Relaxed structures: Ni(111) on LiGaO2(100) (β-NaFeO2 structure)

The metal film is strained to fit the substrate, and the learned potential PET-MAD placed it. DFT then relaxed the substrate's upper half and the film's two nearest planes, with the rest of the film rigid.

The interface (16 Ga, 16 Li, 48 Ni and 32 O atoms), relaxed in r2SCAN+rVV10:
112
Lattice="0 4.9863 0 -12.6627 0 0 0 0 27.9335" pbc="T T F"
O -8.732 0.642 5.5
O -2.401 0.642 5.5
Li -11.949 2.515 5.519
Li -8.672 2.503 5.521
Li -5.618 2.515 5.519
Li -2.34 2.503 5.521
O -11.889 0.669 5.578
O -5.557 0.669 5.578
Ga -10.302 0.051 6.17
Ga -3.971 0.051 6.17
O -7.142 3.185 6.207
O -0.811 3.185 6.207
O -10.323 3.185 6.326
O -3.992 3.185 6.326
Ga -7.151 4.982 6.258
Ga -0.82 4.982 6.258
Li -7.119 2.545 7.984
Li -0.788 2.545 7.984
O -7.202 0.578 8.069
O -0.87 0.578 8.069
O -10.231 0.679 8.064
O -3.9 0.679 8.064
Ga -10.301 2.577 8.057
Ga -3.97 2.577 8.057
O -8.775 3.165 8.901
O -2.443 3.165 8.901
Ga -8.699 0.029 8.968
Ga -2.368 0.029 8.968
Li -11.876 0.05 8.96
Li -5.544 0.05 8.96
O -11.798 3.073 9.004
O -5.466 3.073 9.004
O -8.711 0.602 10.711
O -2.383 0.582 10.717
O -11.982 0.681 10.831
O -5.652 0.681 10.817
Ga -11.898 2.535 10.768
Ga -5.578 2.534 10.764
Li -2.431 2.547 10.791
Li -8.762 2.566 10.786
Li -4.001 0.035 11.647
Ga -0.863 0.033 11.618
Ga -7.196 0.058 11.621
O -7.094 3.193 11.603
O -0.76 3.168 11.604
Li -10.316 0.073 11.655
O -10.422 3.107 11.74
O -4.1 3.065 11.75
O -0.928 0.566 13.378
O -7.226 0.652 13.362
O -3.922 0.637 13.487
O -10.223 0.731 13.483
Ga -4.066 2.485 13.512
Li -0.804 2.519 13.524
Ga -10.357 2.579 13.519
Li -7.148 2.61 13.513
Li -11.919 0.008 14.089
Li -5.604 4.971 14.116
O -2.498 3.099 14.305
O -8.826 3.294 14.314
Ga -2.391 0.041 14.412
Ga -8.688 0.211 14.436
O -11.831 3.091 14.517
O -5.503 3.09 14.528
Ni -11.294 2.481 16.335
Ni -2.74 2.53 16.287
Ni -9.094 3.613 16.357
Ni -4.929 3.688 16.352
Ni -4.874 1.207 16.516
Ni -0.685 1.184 16.509
Ni -6.971 2.433 16.466
Ni -0.658 3.754 16.493
Ni -7.022 4.981 16.538
Ni -2.789 0.027 16.64
Ni -9.114 1.181 16.554
Ni -11.2 4.973 16.558
Ni -11.904 1.228 18.437
Ni -9.82 2.464 18.431
Ni -1.376 2.472 18.446
Ni -3.492 3.701 18.445
Ni -5.572 4.955 18.444
Ni -7.688 1.232 18.486
Ni -3.478 1.264 18.486
Ni -5.579 2.479 18.473
Ni -11.906 3.699 18.477
Ni -7.701 3.7 18.451
Ni -9.79 4.928 18.482
Ni -1.348 4.95 18.503
Ni -10.487 1.222 20.457
Ni -6.267 1.222 20.457
Ni -2.046 1.222 20.457
Ni -12.598 2.468 20.457
Ni -8.377 2.468 20.457
Ni -4.156 2.468 20.457
Ni -10.487 3.715 20.457
Ni -6.267 3.715 20.457
Ni -2.046 3.715 20.457
Ni -12.598 4.961 20.457
Ni -8.377 4.961 20.457
Ni -4.156 4.961 20.457
Ni -9.08 1.222 22.459
Ni -4.86 1.222 22.459
Ni -0.639 1.222 22.459
Ni -11.191 2.468 22.459
Ni -6.97 2.468 22.459
Ni -2.749 2.468 22.459
Ni -9.08 3.715 22.459
Ni -4.86 3.715 22.459
Ni -0.639 3.715 22.459
Ni -11.191 4.961 22.459
Ni -6.97 4.961 22.459
Ni -2.749 4.961 22.459

The substrate's slab alone (16 Ga, 16 Li and 32 O atoms), relaxed in r2SCAN+rVV10:
64
Lattice="0 4.9863 0 -12.6627 0 0 0 0 27.9335" pbc="T T F"
O -8.732 0.642 5.5
O -2.401 0.642 5.5
Li -11.949 2.515 5.519
Li -8.672 2.503 5.521
Li -5.618 2.515 5.519
Li -2.34 2.503 5.521
O -11.889 0.669 5.578
O -5.557 0.669 5.578
Ga -10.302 0.051 6.17
Ga -3.971 0.051 6.17
O -7.142 3.185 6.207
O -0.811 3.185 6.207
O -10.323 3.185 6.326
O -3.992 3.185 6.326
Ga -7.151 4.982 6.258
Ga -0.82 4.982 6.258
Li -7.119 2.545 7.984
Li -0.788 2.545 7.984
O -7.202 0.578 8.069
O -0.87 0.578 8.069
O -10.231 0.679 8.064
O -3.9 0.679 8.064
Ga -10.301 2.577 8.057
Ga -3.97 2.577 8.057
O -8.775 3.165 8.901
O -2.443 3.165 8.901
Ga -8.699 0.029 8.968
Ga -2.368 0.029 8.968
Li -11.876 0.05 8.96
Li -5.544 0.05 8.96
O -11.798 3.073 9.004
O -5.466 3.073 9.004
O -8.693 0.573 10.733
O -2.362 0.573 10.733
O -11.948 0.689 10.805
O -5.617 0.689 10.805
Li -8.748 2.549 10.79
Li -2.416 2.549 10.79
Ga -11.867 2.551 10.773
Ga -5.535 2.551 10.773
O -7.088 3.177 11.549
O -0.756 3.177 11.549
Li -10.355 0.042 11.617
Ga -7.133 0.031 11.582
Li -4.024 0.042 11.617
Ga -0.802 0.031 11.582
O -10.376 3.065 11.725
O -4.045 3.065 11.725
O -7.254 0.595 13.367
O -0.922 0.595 13.367
O -10.329 0.683 13.566
O -3.998 0.683 13.566
Li -7.145 2.536 13.55
Li -0.814 2.536 13.55
Ga -10.49 2.56 13.556
Ga -4.158 2.56 13.556
Ga -8.788 4.877 13.963
Ga -2.457 4.877 13.963
O -8.848 3.138 14.248
O -2.517 3.138 14.248
O -11.954 3.127 14.342
O -5.622 3.127 14.342
Li -11.978 4.934 14.289
Li -5.646 4.934 14.289

The strained film alone (48 Ni atoms), relaxed in r2SCAN+rVV10:
48
Lattice="0 4.9863 0 -12.6627 0 0 0 0 27.9335" pbc="T T F"
Ni -8.943 1.234 16.494
Ni -4.722 1.234 16.494
Ni -0.501 1.234 16.494
Ni -11.053 2.48 16.494
Ni -6.833 2.48 16.494
Ni -2.612 2.48 16.494
Ni -8.943 3.727 16.494
Ni -4.722 3.727 16.494
Ni -0.501 3.727 16.494
Ni -11.053 4.974 16.494
Ni -6.833 4.974 16.494
Ni -2.612 4.974 16.494
Ni -11.737 1.234 18.471
Ni -7.516 1.234 18.471
Ni -3.295 1.234 18.471
Ni -9.627 2.48 18.471
Ni -5.406 2.48 18.471
Ni -1.185 2.48 18.471
Ni -11.737 3.727 18.471
Ni -7.516 3.727 18.471
Ni -3.295 3.727 18.471
Ni -9.627 4.973 18.471
Ni -5.406 4.973 18.471
Ni -1.185 4.973 18.471
Ni -10.31 1.233 20.46
Ni -6.089 1.233 20.46
Ni -1.868 1.233 20.46
Ni -12.42 2.479 20.46
Ni -8.199 2.479 20.46
Ni -3.978 2.479 20.46
Ni -10.31 3.726 20.46
Ni -6.089 3.726 20.46
Ni -1.868 3.726 20.46
Ni -12.42 4.972 20.46
Ni -8.199 4.972 20.46
Ni -3.978 4.972 20.46
Ni -8.903 1.233 22.461
Ni -4.682 1.233 22.461
Ni -0.461 1.233 22.461
Ni -11.013 2.479 22.461
Ni -6.792 2.479 22.461
Ni -2.571 2.479 22.461
Ni -8.903 3.726 22.461
Ni -4.682 3.726 22.461
Ni -0.461 3.726 22.461
Ni -11.013 4.972 22.461
Ni -6.792 4.972 22.461
Ni -2.571 4.972 22.461
